Relaxed crystal structures

In32As32F (P-43m), no spin, relaxed in r2SCAN:
{"group": "P-43m", "cell": {"a": 11.412}, "sites": [["F", "1a", 0, 0, 0], ["In", "4e", 0.1228, 0.1228, 0.1228], ["In", "4e", 0.6251, 0.6251, 0.6251], ["In", "12i", 0.374, 0.374, 0.1245], ["In", "12i", 0.1266, 0.1266, 0.62], ["As", "4e", 0.859, 0.859, 0.859], ["As", "4e", 0.3761, 0.3761, 0.3761], ["As", "12i", 0.6207, 0.6207, 0.8738], ["As", "12i", 0.8742, 0.8742, 0.3766]]}

In32As32F (R3m), no spin, relaxed in r2SCAN:
{"group": "R3m", "cell": {"a": 16.176, "c": 20.008}, "sites": [["F", "3a", 0, 0, 0.965], ["As", "3a", 0, 0, 0.2122], ["In", "3a", 0, 0, 0.348], ["As", "3a", 0, 0, 0.4948], ["In", "3a", 0, 0, 0.7483], ["In", "9b", 0.908, 0.092, 0.0852], ["As", "9b", 0.8311, 0.1689, 0.1671], ["In", "9b", 0.0793, 0.9207, 0.9172], ["As", "9b", 0.0778, 0.9222, 0.1584], ["As", "9b", 0.9077, 0.0923, 0.3271], ["In", "9b", 0.8358, 0.1642, 0.4149], ["As", "9b", 0.1657, 0.8343, 0.3345], ["In", "9b", 0.0944, 0.9056, 0.4303], ["In", "9b", 0.9163, 0.0837, 0.5826], ["As", "9b", 0.2508, 0.7492, 0.5017], ["In", "9b", 0.1685, 0.8315, 0.5853], ["As", "9b", 0.0845, 0.9155, 0.6638], ["In", "18c", 0.7515, 0.7513, 0.2494], ["As", "18c", 0.6698, 0.5765, 0.3329], ["In", "18c", 0.5803, 0.6641, 0.4162], ["As", "18c", 0.7462, 0.74, 0.5013]]}

In16As16O (Pm), no spin, relaxed in r2SCAN:
{"group": "Pm", "cell": {"a": 8.733, "b": 8.652, "c": 12.243, "beta": 90.65}, "sites": [["In", "1a", 0, 0, 0], ["In", "1a", 0.0252, 0, 0.4725], ["In", "1a", 0.4661, 0, 0.5022], ["In", "1a", 0.501, 0, 0.9984], ["In", "1b", 0.0064, 0.5, 0.4973], ["In", "1b", 0.5009, 0.5, 0.4983], ["In", "1b", 0.5031, 0.5, 0.997], ["In", "1b", 0.9951, 0.5, 0.0036], ["In", "2c", 0.2457, 0.2539, 0.7522], ["In", "2c", 0.2599, 0.2549, 0.2428], ["In", "2c", 0.7498, 0.2562, 0.7505], ["In", "2c", 0.7509, 0.2467, 0.2521], ["As", "1a", 0.2255, 0, 0.631], ["As", "1a", 0.2535, 0, 0.122], ["As", "1a", 0.7008, 0, 0.6367], ["As", "1a", 0.7512, 0, 0.1239], ["As", "1b", 0.2535, 0.5, 0.624], ["As", "1b", 0.2551, 0.5, 0.1168], ["As", "1b", 0.747, 0.5, 0.1278], ["As", "1b", 0.7554, 0.5, 0.6197], ["As", "2c", 0.0123, 0.2594, 0.3636], ["As", "2c", 0.5002, 0.2502, 0.8729], ["As", "2c", 0.501, 0.2474, 0.3756], ["As", "2c", 0.9983, 0.2522, 0.8765], ["O", "1a", 0.7987, 0, 0.5118]]}
